Relaxed crystal structures

La2TcC2 (Pnma), relaxed in r2SCAN:
{"group": "Pnma", "cell": {"a": 6.707, "b": 5.471, "c": 10.513}, "sites": [["La", "4c", 0.0277, 0.25, 0.2116], ["La", "4c", 0.1924, 0.25, 0.5494], ["Tc", "4c", 0.2297, 0.25, 0.8526], ["C", "4c", 0.3021, 0.25, 0.0264], ["C", "4c", 0.4681, 0.25, 0.7444]]}

LuFeC (P42/mmc), relaxed in r2SCAN:
{"group": "P4_2/mmc", "cell": {"a": 3.671, "c": 6.613}, "sites": [["Lu", "2e", 0, 0, 0.25], ["Fe", "2b", 0.5, 0.5, 0], ["C", "2c", 0, 0.5, 0]]}

LuFeC (P42/mmc), relaxed in PBEsol:
{"group": "P4_2/mmc", "cell": {"a": 3.591, "c": 6.468}, "sites": [["Lu", "2e", 0, 0, 0.25], ["Fe", "2b", 0.5, 0.5, 0], ["C", "2c", 0, 0.5, 0]]}

Lu2FeCoC2 (P42/mcm), relaxed in r2SCAN:
{"group": "P4_2/mcm", "cell": {"a": 5.151, "c": 6.561}, "sites": [["Lu", "4e", 0, 0.5, 0.25], ["Fe", "2a", 0, 0, 0], ["Co", "2c", 0.5, 0.5, 0], ["C", "4i", 0.2501, 0.2501, 0]]}

Lu2FeCoC2 (P-4m2), relaxed in r2SCAN:
{"group": "P-4m2", "cell": {"a": 3.636, "c": 13.187}, "sites": [["Lu", "1a", 0, 0, 0], ["Lu", "1d", 0, 0, 0.5], ["Lu", "2e", 0, 0, 0.25], ["Fe", "2f", 0.5, 0.5, 0.1275], ["Co", "2f", 0.5, 0.5, 0.3768], ["C", "2g", 0, 0.5, 0.1263], ["C", "2g", 0, 0.5, 0.624]]}

LuFeC2 (Amm2), relaxed in PBEsol:
{"group": "Amm2", "cell": {"a": 3.413, "b": 4.481, "c": 5.82}, "sites": [["Lu", "2a", 0, 0, 0], ["Fe", "2b", 0.5, 0, 0.608], ["C", "4e", 0.5, 0.1571, 0.2944]]}

CaY3Co4C4 (P-42m), relaxed in r2SCAN:
{"group": "P-42m", "cell": {"a": 5.15, "c": 6.976}, "sites": [["Ca", "1a", 0, 0, 0], ["Y", "1b", 0.5, 0.5, 0.5], ["Y", "1c", 0, 0, 0.5], ["Y", "1d", 0.5, 0.5, 0], ["Co", "4m", 0, 0.5, 0.2567], ["C", "4n", 0.2526, 0.2526, 0.2539]]}

LaYCo2C2 (P-4m2), relaxed in r2SCAN:
{"group": "P-4m2", "cell": {"a": 3.663, "c": 7.328}, "sites": [["La", "1a", 0, 0, 0], ["Y", "1d", 0, 0, 0.5], ["Co", "2f", 0.5, 0.5, 0.2724], ["C", "2g", 0, 0.5, 0.2664]]}

Lu4FeCo3C4 (P42/mmc), relaxed in r2SCAN:
{"group": "P4_2/mmc", "cell": {"a": 7.239, "c": 6.577}, "sites": [["Lu", "8n", 0.2506, 0.2506, 0.25], ["Fe", "2a", 0, 0, 0], ["Co", "2b", 0.5, 0.5, 0], ["Co", "2c", 0, 0.5, 0], ["Co", "2d", 0, 0.5, 0.5], ["C", "4j", 0.2506, 0, 0], ["C", "4m", 0.2503, 0.5, 0]]}

Y2FeRuC2 (P42/mcm), relaxed in PBEsol:
{"group": "P4_2/mcm", "cell": {"a": 5.258, "c": 6.688}, "sites": [["Y", "4e", 0, 0.5, 0.25], ["Fe", "2a", 0, 0, 0], ["Ru", "2c", 0.5, 0.5, 0], ["C", "4i", 0.2405, 0.2405, 0]]}

CaY5Co6C6 (P-4m2), relaxed in r2SCAN:
{"group": "P-4m2", "cell": {"a": 3.637, "c": 20.994}, "sites": [["Ca", "1a", 0, 0, 0], ["Y", "2e", 0, 0, 0.1691], ["Y", "2e", 0, 0, 0.3345], ["Y", "1d", 0, 0, 0.5], ["Co", "2f", 0.5, 0.5, 0.0892], ["Co", "2f", 0.5, 0.5, 0.2519], ["Co", "2f", 0.5, 0.5, 0.4172], ["C", "2g", 0, 0.5, 0.0879], ["C", "2g", 0, 0.5, 0.7481], ["C", "2g", 0, 0.5, 0.4173]]}

CaY6Co7C7 (P42/mmc), relaxed in r2SCAN:
{"group": "P4_2/mmc", "cell": {"a": 3.637, "c": 48.925}, "sites": [["Ca", "2e", 0, 0, 0.25], ["Y", "4g", 0, 0, 0.1774], ["Y", "4g", 0, 0, 0.1065], ["Y", "4g", 0, 0, 0.0355], ["Co", "4h", 0.5, 0.5, 0.2117], ["Co", "4h", 0.5, 0.5, 0.1419], ["Co", "4h", 0.5, 0.5, 0.071], ["Co", "2b", 0.5, 0.5, 0], ["C", "4i", 0, 0.5, 0.2877], ["C", "4i", 0, 0.5, 0.1419], ["C", "4i", 0, 0.5, 0.429], ["C", "2c", 0, 0.5, 0]]}
